Relaxed surfaces of Sc2MoO6 (P321)

Miller indices refer to the conventional cell with roughly a = 8.7 Å, c = 4.8 Å. A slab's termination, or an adsorbate's site, needn't be the most stable one. Unless it was free, the lattice is the bulk crystal's, which may come from another functional.

A (11-20) slab with H added as an adsorbate (HMo12O72Sc24, net moment 1 μB), relaxed in r2SCAN+U with the first 36 atoms held:
109
Lattice="9.5372 0 0 0 15.1023 0 0 0 22.6233" pbc="T T F"
O 3.673 0.643 6.431
O 8.436 0.646 6.429
Sc 2.387 7.551 6.412
Sc 7.154 7.55 6.409
O 1.099 14.463 6.432
O 5.872 14.46 6.43
O 3.357 5.843 6.473
O 8.127 5.845 6.476
O 1.414 9.257 6.473
O 6.181 9.256 6.475
O 1.579 3.869 6.624
O 6.342 3.878 6.619
O 3.189 11.233 6.623
O 7.963 11.226 6.62
Sc 2.559 2.168 7.03
Sc 7.318 2.177 7.013
Sc 2.208 12.935 7.032
Sc 6.985 12.926 7.017
Mo 9.532 0.003 7.749
O 1.235 6.582 7.669
O 6.003 6.583 7.668
O 3.535 8.52 7.668
O 8.303 8.518 7.669
Mo 4.773 15.101 7.749
Mo 2.393 5 7.82
Mo 7.161 5.002 7.822
Mo 2.376 10.103 7.821
Mo 7.145 10.101 7.823
O 3.632 3.483 7.973
O 8.393 3.478 7.971
O 1.135 11.619 7.973
O 5.91 11.623 7.971
O 1.047 1.549 8.065
O 5.818 1.548 8.062
O 3.723 13.555 8.063
O 8.488 13.555 8.061
O 3.643 1.039 9.015
O 1.116 14.055 9.017
O 8.41 0.99 9.118
O 5.895 14.121 9.119
O 3.421 5.921 9.201
O 8.192 5.896 9.218
Sc 4.751 7.583 9.245
O 1.358 9.202 9.225
O 6.113 9.239 9.237
O 1.329 4.316 9.31
O 6.148 4.263 9.327
Sc 0.028 7.536 9.256
O 3.465 10.777 9.301
O 8.184 10.849 9.319
Sc 9.496 2.811 9.605
Sc 4.832 12.281 9.616
Sc 4.764 2.765 9.662
Sc 0.009 12.35 9.701
Sc 2.397 15.066 10.164
Sc 7.116 0.031 10.391
O 1.307 1.781 10.831
Sc 2.358 5.332 10.807
Sc 7.117 5.321 10.849
Sc 2.471 9.807 10.841
O 3.536 13.374 10.766
O 0.889 6.672 10.941
O 5.69 6.698 10.877
O 3.801 8.321 10.922
O 8.62 8.417 10.888
Sc 7.211 9.831 10.861
O 3.707 3.668 11.124
O 8.344 13.59 11.11
O 5.917 1.582 11.166
O 1.098 11.498 11.232
O 8.525 3.688 11.27
O 5.876 11.532 11.287
O 3.339 0.884 11.737
O 1.407 14.141 11.78
O 8.287 1.103 11.959
O 6.058 14.144 12.113
O 6.218 3.953 12.314
O 6.117 8.873 12.289
O 1.358 8.965 12.324
O 8.12 11.185 12.318
O 3.387 6.094 12.367
O 8.151 6.26 12.351
O 3.323 11.066 12.388
Mo 2.737 12.918 12.435
Mo 2.158 2.177 12.47
O 1.595 3.947 12.516
Mo 4.789 7.422 12.525
Mo 9.491 7.674 12.541
Mo 7.321 2.514 12.682
Mo 7.023 12.662 12.687
Sc 9.359 14.691 12.672
Sc 4.911 0.582 12.794
Sc 4.342 4.393 12.902
Sc 9.349 4.782 12.943
Sc 0.403 10.627 12.932
Sc 5.019 10.35 13.026
O 1.111 1.224 13.499
O 3.673 13.897 13.529
O 3.673 2.512 13.555
O 5.483 6.181 13.58
O 8.806 8.913 13.618
O 0.708 6.48 13.659
O 4.104 8.623 13.68
O 6.345 1.59 13.844
O 8.147 13.526 13.792
O 8.399 3.272 13.888
O 5.983 11.912 13.927
O 1.275 12.237 13.904
H 1.513 12.382 14.824

A (11-20) slab with H added as an adsorbate (HMo12O72Sc24, net moment 1 μB), relaxed in r2SCAN+U with the first 36 atoms held:
109
Lattice="9.5372 0 0 0 15.1023 0 0 0 22.6233" pbc="T T F"
O 3.673 0.643 6.431
O 8.436 0.646 6.429
Sc 2.387 7.551 6.412
Sc 7.154 7.55 6.409
O 1.099 14.463 6.432
O 5.872 14.46 6.43
O 3.357 5.843 6.473
O 8.127 5.845 6.476
O 1.414 9.257 6.473
O 6.181 9.256 6.475
O 1.579 3.869 6.624
O 6.342 3.878 6.619
O 3.189 11.233 6.623
O 7.963 11.226 6.62
Sc 2.559 2.168 7.03
Sc 7.318 2.177 7.013
Sc 2.208 12.935 7.032
Sc 6.985 12.926 7.017
Mo 9.532 0.003 7.749
O 1.235 6.582 7.669
O 6.003 6.583 7.668
O 3.535 8.52 7.668
O 8.303 8.518 7.669
Mo 4.773 15.101 7.749
Mo 2.393 5 7.82
Mo 7.161 5.002 7.822
Mo 2.376 10.103 7.821
Mo 7.145 10.101 7.823
O 3.632 3.483 7.973
O 8.393 3.478 7.971
O 1.135 11.619 7.973
O 5.91 11.623 7.971
O 1.047 1.549 8.065
O 5.818 1.548 8.062
O 3.723 13.555 8.063
O 8.488 13.555 8.061
O 3.657 1.036 9.041
O 1.13 14.075 9.028
O 8.422 0.96 9.122
O 5.905 14.097 9.101
O 3.403 5.905 9.236
O 8.216 5.85 9.246
Sc 0.003 7.534 9.244
Sc 4.744 7.562 9.239
O 1.355 9.179 9.191
O 6.119 9.198 9.217
O 6.112 4.292 9.314
O 1.289 4.354 9.297
O 3.432 10.794 9.325
O 8.153 10.847 9.324
Sc 9.498 2.792 9.585
Sc 4.809 12.306 9.612
Sc 4.76 2.768 9.696
Sc 9.533 12.34 9.667
Sc 2.326 0.096 10.195
Sc 7.179 15.061 10.383
O 1.255 1.773 10.802
Sc 2.277 5.301 10.842
O 8.619 8.408 10.828
Sc 2.418 9.757 10.778
Sc 7.208 9.769 10.847
O 3.481 13.384 10.845
Sc 7.158 5.228 10.877
O 5.728 6.679 10.906
O 3.887 8.416 10.916
O 5.875 1.464 11.047
O 1.018 6.87 10.968
O 8.231 3.346 11.118
O 1.012 11.341 11.119
O 3.615 3.63 11.195
O 8.389 13.501 11.159
O 5.782 11.397 11.263
O 1.422 14.208 11.749
O 3.267 0.997 11.901
O 6.019 13.978 11.957
O 8.15 0.892 12.143
O 1.21 3.96 12.278
O 6.164 3.957 12.28
O 3.438 6.093 12.327
O 8.074 11.134 12.33
O 8.287 6.056 12.4
O 6.175 8.814 12.383
Mo 2.031 2.268 12.525
Mo 4.87 7.375 12.515
Mo 9.5 7.609 12.525
O 3.22 11.205 12.458
Mo 2.647 12.96 12.485
Sc 4.962 0.432 12.628
Mo 7.299 2.482 12.625
O 1.614 9.048 12.589
Mo 6.972 12.576 12.69
Sc 9.369 14.534 12.791
Sc 4.356 4.405 12.932
Sc 4.96 10.298 12.921
Sc 0.419 10.756 12.915
H 2.379 8.742 13.137
O 0.99 1.242 13.489
Sc 9.418 4.859 13.458
O 8.907 8.936 13.53
O 3.68 13.893 13.53
O 5.522 6.195 13.646
O 3.992 8.607 13.585
O 1.132 12.572 13.565
O 6.039 1.697 13.7
O 3.201 2.936 13.759
O 0.83 6.464 13.828
O 7.967 13.486 13.847
O 8.298 3.164 13.917
O 5.888 11.812 13.885

A (11-20) slab with H added as an adsorbate (HMo12O72Sc24, net moment 1 μB), relaxed in r2SCAN+U with the first 36 atoms held:
109
Lattice="9.5372 0 0 0 15.1023 0 0 0 22.6233" pbc="T T F"
O 3.673 0.643 6.431
O 8.436 0.646 6.429
Sc 2.387 7.551 6.412
Sc 7.154 7.55 6.409
O 1.099 14.463 6.432
O 5.872 14.46 6.43
O 3.357 5.843 6.473
O 8.127 5.845 6.476
O 1.414 9.257 6.473
O 6.181 9.256 6.475
O 1.579 3.869 6.624
O 6.342 3.878 6.619
O 3.189 11.233 6.623
O 7.963 11.226 6.62
Sc 2.559 2.168 7.03
Sc 7.318 2.177 7.013
Sc 2.208 12.935 7.032
Sc 6.985 12.926 7.017
Mo 9.532 0.003 7.749
O 1.235 6.582 7.669
O 6.003 6.583 7.668
O 3.535 8.52 7.668
O 8.303 8.518 7.669
Mo 4.773 15.101 7.749
Mo 2.393 5 7.82
Mo 7.161 5.002 7.822
Mo 2.376 10.103 7.821
Mo 7.145 10.101 7.823
O 3.632 3.483 7.973
O 8.393 3.478 7.971
O 1.135 11.619 7.973
O 5.91 11.623 7.971
O 1.047 1.549 8.065
O 5.818 1.548 8.062
O 3.723 13.555 8.063
O 8.488 13.555 8.061
O 3.643 1.049 9
O 1.126 14.052 8.999
O 8.426 0.98 9.13
O 5.888 14.123 9.126
O 3.431 5.932 9.202
O 8.205 5.875 9.225
Sc 4.726 7.61 9.161
O 1.358 9.172 9.211
O 6.122 9.2 9.227
O 1.335 4.343 9.321
O 6.149 4.254 9.324
Sc 0.022 7.531 9.251
O 3.447 10.758 9.307
O 8.147 10.835 9.335
Sc 9.521 2.794 9.601
Sc 4.813 12.283 9.628
Sc 4.777 2.74 9.677
Sc 9.515 12.363 9.695
Sc 2.402 15.072 10.147
Sc 7.159 15.091 10.436
O 1.339 1.787 10.803
Sc 2.374 5.35 10.825
O 5.735 6.664 10.84
Sc 2.421 9.768 10.822
O 3.448 13.29 10.817
Sc 7.196 5.19 10.853
O 0.967 6.769 10.924
O 3.87 8.347 10.887
O 8.608 8.412 10.904
Sc 7.179 9.829 10.879
O 3.738 3.693 11.121
O 1.057 11.412 11.108
O 8.396 13.571 11.137
O 5.98 1.591 11.174
O 8.551 3.638 11.274
O 5.704 11.368 11.274
O 3.385 0.905 11.7
O 1.426 14.212 11.728
O 5.999 14.118 12.012
O 8.309 1.019 12.066
O 6.249 3.934 12.349
O 8.195 6.217 12.309
O 8.072 11.143 12.287
O 3.452 6.106 12.379
Mo 4.955 7.345 12.376
O 6.12 8.823 12.447
O 1.413 9.007 12.422
Mo 2.168 2.166 12.46
O 1.588 3.944 12.493
Mo 9.503 7.675 12.532
O 3.163 11.164 12.526
Mo 2.595 12.942 12.482
Mo 7.329 2.429 12.72
Mo 6.96 12.644 12.69
Sc 4.918 0.509 12.794
Sc 9.358 14.518 12.819
Sc 4.373 4.349 12.903
Sc 0.374 10.744 12.886
Sc 9.355 4.747 12.999
Sc 4.957 10.406 13.002
H 2.949 8.575 13.449
O 1.148 1.203 13.486
O 3.63 13.916 13.5
O 3.661 2.522 13.557
O 5.575 6.213 13.555
O 3.911 8.624 13.604
O 8.816 8.89 13.599
O 1.093 12.577 13.555
O 0.715 6.469 13.651
O 6.305 1.563 13.87
O 8.407 3.223 13.91
O 7.976 13.62 13.885
O 5.941 11.76 13.972

A (11-20) slab with H added as an adsorbate (HMo12O72Sc24, net moment 1 μB), relaxed in r2SCAN+U with the first 36 atoms held:
109
Lattice="9.5372 0 0 0 15.1023 0 0 0 22.6233" pbc="T T F"
O 3.673 0.643 6.431
O 8.436 0.646 6.429
Sc 2.387 7.551 6.412
Sc 7.154 7.55 6.409
O 1.099 14.463 6.432
O 5.872 14.46 6.43
O 3.357 5.843 6.473
O 8.127 5.845 6.476
O 1.414 9.257 6.473
O 6.181 9.256 6.475
O 1.579 3.869 6.624
O 6.342 3.878 6.619
O 3.189 11.233 6.623
O 7.963 11.226 6.62
Sc 2.559 2.168 7.03
Sc 7.318 2.177 7.013
Sc 2.208 12.935 7.032
Sc 6.985 12.926 7.017
Mo 9.532 0.003 7.749
O 1.235 6.582 7.669
O 6.003 6.583 7.668
O 3.535 8.52 7.668
O 8.303 8.518 7.669
Mo 4.773 15.101 7.749
Mo 2.393 5 7.82
Mo 7.161 5.002 7.822
Mo 2.376 10.103 7.821
Mo 7.145 10.101 7.823
O 3.632 3.483 7.973
O 8.393 3.478 7.971
O 1.135 11.619 7.973
O 5.91 11.623 7.971
O 1.047 1.549 8.065
O 5.818 1.548 8.062
O 3.723 13.555 8.063
O 8.488 13.555 8.061
O 3.638 1.06 8.976
O 1.13 14.042 8.977
O 8.425 0.959 9.146
O 5.878 14.134 9.147
O 3.422 5.949 9.207
O 8.199 5.872 9.244
Sc 4.719 7.618 9.182
O 1.347 9.153 9.189
O 6.132 9.208 9.237
O 6.167 4.248 9.332
O 1.332 4.356 9.322
Sc 0.019 7.507 9.259
O 3.424 10.764 9.317
O 8.144 10.85 9.337
Sc 9.515 2.809 9.623
Sc 4.789 12.303 9.594
Sc 4.785 2.744 9.668
Sc 9.521 12.362 9.665
Sc 2.29 0.125 10.111
Sc 7.142 0.013 10.463
O 1.27 1.808 10.799
Sc 2.379 5.315 10.838
Sc 2.378 9.732 10.806
O 3.415 13.293 10.799
Sc 7.189 5.176 10.883
O 5.744 6.672 10.861
O 0.987 6.775 10.945
O 3.902 8.423 10.891
O 8.63 8.436 10.903
Sc 7.196 9.827 10.877
O 3.824 3.767 11.075
O 1.003 11.378 11.087
O 5.974 1.592 11.205
O 8.297 13.515 11.193
O 8.554 3.635 11.291
O 5.73 11.429 11.264
O 1.356 14.208 11.649
O 3.362 0.886 11.654
O 8.299 0.978 12.091
O 5.959 14.11 12.079
O 8.238 6.208 12.305
O 6.258 3.922 12.426
O 3.478 6.156 12.371
Mo 4.966 7.322 12.409
O 6.116 8.857 12.433
O 8.021 11.176 12.362
Mo 2.579 12.968 12.419
O 1.427 9.012 12.457
O 3.108 11.177 12.53
Mo 2.108 2.036 12.555
O 1.719 3.986 12.573
Mo 9.51 7.666 12.55
Mo 6.924 12.671 12.716
Sc 4.857 0.635 12.826
Mo 7.36 2.437 12.761
Sc 9.396 14.498 12.835
Sc 4.308 4.287 12.907
Sc 4.898 10.38 12.903
Sc 0.382 10.746 12.88
Sc 9.463 4.72 12.974
H 2.959 8.572 13.458
O 1.026 12.629 13.5
O 3.568 13.945 13.469
O 1.092 1.07 13.591
O 3.772 2.452 13.551
O 5.622 6.244 13.598
O 3.922 8.634 13.616
O 8.809 8.906 13.586
O 0.732 6.496 13.683
O 6.371 1.55 13.914
O 8.496 3.209 13.906
O 5.809 11.877 13.875
O 7.927 13.522 13.893

A (11-20) slab with H added as an adsorbate (HMo12O72Sc24, net moment 1 μB), relaxed in r2SCAN+U with the first 36 atoms held:
109
Lattice="9.5372 0 0 0 15.1023 0 0 0 22.6233" pbc="T T F"
O 3.673 0.643 6.431
O 8.436 0.646 6.429
Sc 2.387 7.551 6.412
Sc 7.154 7.55 6.409
O 1.099 14.463 6.432
O 5.872 14.46 6.43
O 3.357 5.843 6.473
O 8.127 5.845 6.476
O 1.414 9.257 6.473
O 6.181 9.256 6.475
O 1.579 3.869 6.624
O 6.342 3.878 6.619
O 3.189 11.233 6.623
O 7.963 11.226 6.62
Sc 2.559 2.168 7.03
Sc 7.318 2.177 7.013
Sc 2.208 12.935 7.032
Sc 6.985 12.926 7.017
Mo 9.532 0.003 7.749
O 1.235 6.582 7.669
O 6.003 6.583 7.668
O 3.535 8.52 7.668
O 8.303 8.518 7.669
Mo 4.773 15.101 7.749
Mo 2.393 5 7.82
Mo 7.161 5.002 7.822
Mo 2.376 10.103 7.821
Mo 7.145 10.101 7.823
O 3.632 3.483 7.973
O 8.393 3.478 7.971
O 1.135 11.619 7.973
O 5.91 11.623 7.971
O 1.047 1.549 8.065
O 5.818 1.548 8.062
O 3.723 13.555 8.063
O 8.488 13.555 8.061
O 3.641 1.062 8.978
O 1.135 14.049 8.979
O 8.422 0.963 9.145
O 5.88 14.138 9.15
O 3.402 5.958 9.199
Sc 4.743 7.587 9.225
O 1.362 9.16 9.211
O 6.132 9.218 9.249
O 1.329 4.329 9.309
O 6.165 4.25 9.329
O 8.165 5.894 9.251
Sc 0.03 7.488 9.264
O 3.442 10.771 9.314
O 8.164 10.866 9.323
Sc 9.49 2.811 9.633
Sc 4.794 12.313 9.597
Sc 4.791 2.752 9.673
Sc 9.533 12.377 9.666
Sc 2.289 0.139 10.117
Sc 7.139 0.029 10.466
O 1.261 1.816 10.816
Sc 2.363 5.283 10.795
Sc 2.397 9.783 10.82
O 3.42 13.313 10.796
Sc 7.106 5.256 10.896
O 5.613 6.643 10.908
O 0.917 6.675 10.931
O 8.616 8.431 10.893
Sc 7.217 9.88 10.857
O 3.878 8.407 10.956
O 3.861 3.833 11.072
O 1.033 11.429 11.105
O 5.968 1.609 11.2
O 8.294 13.528 11.193
O 8.535 3.684 11.276
O 5.753 11.454 11.274
O 3.364 0.914 11.656
O 1.361 14.222 11.654
O 8.305 1.006 12.081
O 5.971 14.135 12.093
O 1.326 9.024 12.347
O 6.263 3.939 12.44
O 8.177 6.265 12.363
O 6.206 8.889 12.388
O 8.051 11.198 12.367
Mo 2.593 12.983 12.422
O 3.244 6.157 12.524
Mo 4.922 7.525 12.517
Mo 9.446 7.719 12.543
O 3.14 11.194 12.532
Mo 2.097 2.034 12.573
O 1.715 3.965 12.561
Mo 6.951 12.703 12.716
Sc 4.87 0.671 12.824
Mo 7.38 2.475 12.764
Sc 9.409 14.535 12.839
Sc 4.311 4.31 12.918
Sc 9.461 4.763 12.9
Sc 4.933 10.406 12.947
Sc 0.395 10.769 12.897
H 2.465 6.447 13.059
O 3.774 2.474 13.548
O 1.05 12.646 13.513
O 3.583 13.968 13.462
O 1.09 1.065 13.624
O 5.434 6.224 13.576
O 0.81 6.519 13.598
O 4.033 8.669 13.6
O 8.79 8.919 13.646
O 6.389 1.582 13.913
O 8.525 3.255 13.887
O 5.852 11.904 13.893
O 7.953 13.551 13.896

A (11-20) slab with H added as an adsorbate (HMo12O72Sc24, net moment 1 μB), relaxed in r2SCAN+U with the first 36 atoms held:
109
Lattice="9.5372 0 0 0 15.1023 0 0 0 22.6233" pbc="T T F"
O 3.673 0.643 6.431
O 8.436 0.646 6.429
Sc 2.387 7.551 6.412
Sc 7.154 7.55 6.409
O 1.099 14.463 6.432
O 5.872 14.46 6.43
O 3.357 5.843 6.473
O 8.127 5.845 6.476
O 1.414 9.257 6.473
O 6.181 9.256 6.475
O 1.579 3.869 6.624
O 6.342 3.878 6.619
O 3.189 11.233 6.623
O 7.963 11.226 6.62
Sc 2.559 2.168 7.03
Sc 7.318 2.177 7.013
Sc 2.208 12.935 7.032
Sc 6.985 12.926 7.017
Mo 9.532 0.003 7.749
O 1.235 6.582 7.669
O 6.003 6.583 7.668
O 3.535 8.52 7.668
O 8.303 8.518 7.669
Mo 4.773 15.101 7.749
Mo 2.393 5 7.82
Mo 7.161 5.002 7.822
Mo 2.376 10.103 7.821
Mo 7.145 10.101 7.823
O 3.632 3.483 7.973
O 8.393 3.478 7.971
O 1.135 11.619 7.973
O 5.91 11.623 7.971
O 1.047 1.549 8.065
O 5.818 1.548 8.062
O 3.723 13.555 8.063
O 8.488 13.555 8.061
O 3.639 1.059 8.979
O 1.133 14.045 8.977
O 5.886 14.138 9.144
O 8.426 0.964 9.15
O 8.167 5.889 9.243
O 3.408 5.958 9.197
Sc 4.746 7.603 9.236
O 1.369 9.154 9.211
O 6.152 4.241 9.323
O 1.341 4.315 9.318
Sc 0.032 7.501 9.261
O 6.141 9.206 9.261
O 3.452 10.76 9.309
O 8.148 10.86 9.33
Sc 9.502 2.788 9.597
Sc 4.809 12.289 9.634
Sc 4.79 2.737 9.667
Sc 9.528 12.364 9.671
Sc 2.489 14.97 10.114
Sc 7.164 15.086 10.463
O 1.337 1.796 10.811
Sc 2.371 5.318 10.783
Sc 2.404 9.817 10.827
O 3.507 13.292 10.81
Sc 7.107 5.253 10.878
O 5.578 6.601 10.911
O 0.917 6.663 10.908
O 8.61 8.416 10.907
Sc 7.223 9.876 10.878
O 3.888 8.413 10.979
O 3.796 3.76 11.107
O 0.96 11.35 11.071
O 6.008 1.582 11.186
O 8.333 13.505 11.206
O 8.539 3.649 11.259
O 5.76 11.419 11.293
O 3.407 0.913 11.649
O 1.408 14.222 11.659
O 8.343 0.979 12.091
O 6.002 14.105 12.08
O 8.163 6.254 12.346
O 1.34 8.97 12.336
Mo 2.155 2.12 12.436
O 6.279 3.923 12.391
O 6.197 8.867 12.41
O 8.06 11.183 12.424
O 1.617 3.898 12.513
O 3.236 6.093 12.55
Mo 4.933 7.518 12.532
Mo 9.466 7.728 12.545
O 3.05 11.139 12.589
Mo 2.66 13.08 12.566
Mo 7.395 2.428 12.723
Sc 4.913 0.598 12.821
Mo 6.949 12.653 12.757
Sc 9.446 14.449 12.835
Sc 4.396 4.313 12.906
Sc 9.376 4.776 12.915
Sc 4.841 10.402 12.935
Sc 0.473 10.791 12.908
H 2.467 6.381 13.099
O 1.181 1.134 13.491
O 3.722 2.474 13.513
O 5.448 6.197 13.579
O 0.789 6.473 13.592
O 4.007 8.615 13.616
O 0.995 12.649 13.55
O 3.676 14.05 13.6
O 8.8 8.893 13.661
O 6.37 1.574 13.887
O 8.495 3.23 13.879
O 5.806 11.879 13.899
O 7.924 13.544 13.918

A (11-20) slab with H added as an adsorbate (HMo12O72Sc24, net moment 1 μB), relaxed in r2SCAN+U with the first 36 atoms held:
109
Lattice="9.5372 0 0 0 15.1023 0 0 0 22.6233" pbc="T T F"
O 3.673 0.643 6.431
O 8.436 0.646 6.429
Sc 2.387 7.551 6.412
Sc 7.154 7.55 6.409
O 1.099 14.463 6.432
O 5.872 14.46 6.43
O 3.357 5.843 6.473
O 8.127 5.845 6.476
O 1.414 9.257 6.473
O 6.181 9.256 6.475
O 1.579 3.869 6.624
O 6.342 3.878 6.619
O 3.189 11.233 6.623
O 7.963 11.226 6.62
Sc 2.559 2.168 7.03
Sc 7.318 2.177 7.013
Sc 2.208 12.935 7.032
Sc 6.985 12.926 7.017
Mo 9.532 0.003 7.749
O 1.235 6.582 7.669
O 6.003 6.583 7.668
O 3.535 8.52 7.668
O 8.303 8.518 7.669
Mo 4.773 15.101 7.749
Mo 2.393 5 7.82
Mo 7.161 5.002 7.822
Mo 2.376 10.103 7.821
Mo 7.145 10.101 7.823
O 3.632 3.483 7.973
O 8.393 3.478 7.971
O 1.135 11.619 7.973
O 5.91 11.623 7.971
O 1.047 1.549 8.065
O 5.818 1.548 8.062
O 3.723 13.555 8.063
O 8.488 13.555 8.061
O 3.646 1.053 9
O 1.129 14.057 9.001
O 8.424 0.983 9.128
O 5.888 14.128 9.127
O 3.406 5.945 9.197
O 8.171 5.897 9.235
Sc 0.031 7.514 9.248
Sc 4.747 7.583 9.225
O 1.365 9.176 9.225
O 6.124 9.205 9.238
O 1.332 4.32 9.315
O 6.15 4.252 9.322
O 3.454 10.766 9.309
O 8.163 10.852 9.322
Sc 9.494 2.799 9.613
Sc 4.812 12.294 9.626
Sc 4.789 2.746 9.678
Sc 9.525 12.377 9.695
Sc 2.397 15.092 10.148
Sc 7.16 0 10.437
O 1.334 1.791 10.817
Sc 2.354 5.322 10.784
Sc 2.424 9.812 10.833
O 3.456 13.308 10.816
Sc 7.104 5.277 10.869
O 5.581 6.609 10.899
O 0.919 6.696 10.906
O 8.598 8.414 10.893
Sc 7.197 9.88 10.861
O 3.847 8.358 10.959
O 3.779 3.765 11.118
O 1.077 11.457 11.123
O 8.396 13.582 11.141
O 5.984 1.607 11.169
O 8.527 3.679 11.261
O 5.722 11.395 11.281
O 3.391 0.931 11.697
O 1.434 14.232 11.731
O 6.012 14.14 12.015
O 8.326 1.042 12.052
O 1.315 9.026 12.334
O 8.097 11.161 12.293
O 6.263 3.954 12.375
O 8.148 6.272 12.353
O 6.195 8.853 12.393
Mo 2.161 2.161 12.475
O 1.571 3.923 12.471
Mo 4.893 7.538 12.516
Mo 9.446 7.735 12.523
O 3.18 11.184 12.539
Mo 2.609 12.963 12.483
O 3.207 6.103 12.553
Mo 7.36 2.461 12.718
Mo 6.973 12.667 12.696
Sc 4.941 0.543 12.784
Sc 9.368 14.537 12.822
Sc 4.391 4.357 12.909
Sc 9.349 4.79 12.932
Sc 0.385 10.778 12.905
Sc 4.978 10.424 13.02
H 2.429 6.393 13.093
O 1.158 1.197 13.514
O 3.652 13.938 13.492
O 3.671 2.546 13.553
O 5.419 6.212 13.562
O 0.784 6.491 13.577
O 4.005 8.645 13.61
O 1.105 12.61 13.563
O 8.785 8.895 13.651
O 6.331 1.589 13.863
O 8.452 3.253 13.89
O 7.975 13.657 13.889
O 5.988 11.762 13.984

A (11-20) slab with H added as an adsorbate (HMo12O72Sc24, net moment 1 μB), relaxed in r2SCAN+U with the first 36 atoms held:
109
Lattice="9.5372 0 0 0 15.1023 0 0 0 22.6233" pbc="T T F"
O 3.673 0.643 6.431
O 8.436 0.646 6.429
Sc 2.387 7.551 6.412
Sc 7.154 7.55 6.409
O 1.099 14.463 6.432
O 5.872 14.46 6.43
O 3.357 5.843 6.473
O 8.127 5.845 6.476
O 1.414 9.257 6.473
O 6.181 9.256 6.475
O 1.579 3.869 6.624
O 6.342 3.878 6.619
O 3.189 11.233 6.623
O 7.963 11.226 6.62
Sc 2.559 2.168 7.03
Sc 7.318 2.177 7.013
Sc 2.208 12.935 7.032
Sc 6.985 12.926 7.017
Mo 9.532 0.003 7.749
O 1.235 6.582 7.669
O 6.003 6.583 7.668
O 3.535 8.52 7.668
O 8.303 8.518 7.669
Mo 4.773 15.101 7.749
Mo 2.393 5 7.82
Mo 7.161 5.002 7.822
Mo 2.376 10.103 7.821
Mo 7.145 10.101 7.823
O 3.632 3.483 7.973
O 8.393 3.478 7.971
O 1.135 11.619 7.973
O 5.91 11.623 7.971
O 1.047 1.549 8.065
O 5.818 1.548 8.062
O 3.723 13.555 8.063
O 8.488 13.555 8.061
O 3.637 1.055 8.98
O 1.13 14.041 8.975
O 5.884 14.136 9.142
O 8.43 0.962 9.151
O 3.432 5.944 9.204
O 8.202 5.866 9.23
Sc 4.725 7.628 9.176
O 1.359 9.148 9.195
O 6.135 9.204 9.25
O 6.152 4.246 9.326
O 1.345 4.337 9.323
Sc 0.024 7.515 9.265
O 3.44 10.75 9.31
O 8.131 10.846 9.343
Sc 9.527 2.787 9.586
Sc 4.806 12.28 9.635
Sc 4.781 2.731 9.664
Sc 9.518 12.351 9.675
Sc 2.488 14.958 10.114
Sc 7.164 15.078 10.463
O 1.351 1.796 10.796
Sc 2.388 5.348 10.824
O 5.741 6.661 10.846
Sc 2.392 9.772 10.818
O 3.499 13.274 10.809
Sc 7.199 5.172 10.862
O 0.955 6.729 10.929
O 3.889 8.387 10.906
O 8.614 8.413 10.916
Sc 7.201 9.834 10.897
O 3.754 3.688 11.108
O 0.942 11.305 11.056
O 6.008 1.572 11.192
O 8.332 13.496 11.201
O 8.567 3.615 11.27
O 5.741 11.4 11.287
O 3.403 0.888 11.653
O 1.401 14.205 11.653
O 8.332 0.961 12.102
O 5.994 14.092 12.071
O 8.204 6.203 12.305
Mo 2.17 2.132 12.419
O 6.271 3.909 12.369
O 3.478 6.099 12.375
Mo 4.977 7.33 12.392
O 1.419 8.954 12.426
O 8.038 11.169 12.411
O 1.639 3.926 12.532
O 6.1 8.847 12.451
Mo 9.504 7.68 12.555
O 3.033 11.119 12.583
Mo 2.649 13.06 12.564
Mo 7.372 2.403 12.728
Sc 4.897 0.57 12.829
Mo 6.936 12.637 12.755
Sc 9.44 14.434 12.83
Sc 4.382 4.312 12.893
Sc 4.827 10.389 12.914
Sc 0.455 10.768 12.893
Sc 9.387 4.744 12.983
O 1.181 1.151 13.462
O 3.719 2.454 13.513
H 2.949 8.527 13.467
O 0.981 12.627 13.538
O 5.605 6.207 13.569
O 3.91 8.597 13.617
O 8.81 8.896 13.61
O 3.666 14.024 13.605
O 0.709 6.464 13.674
O 6.352 1.554 13.894
O 8.461 3.207 13.899
O 5.787 11.868 13.89
O 7.914 13.529 13.913
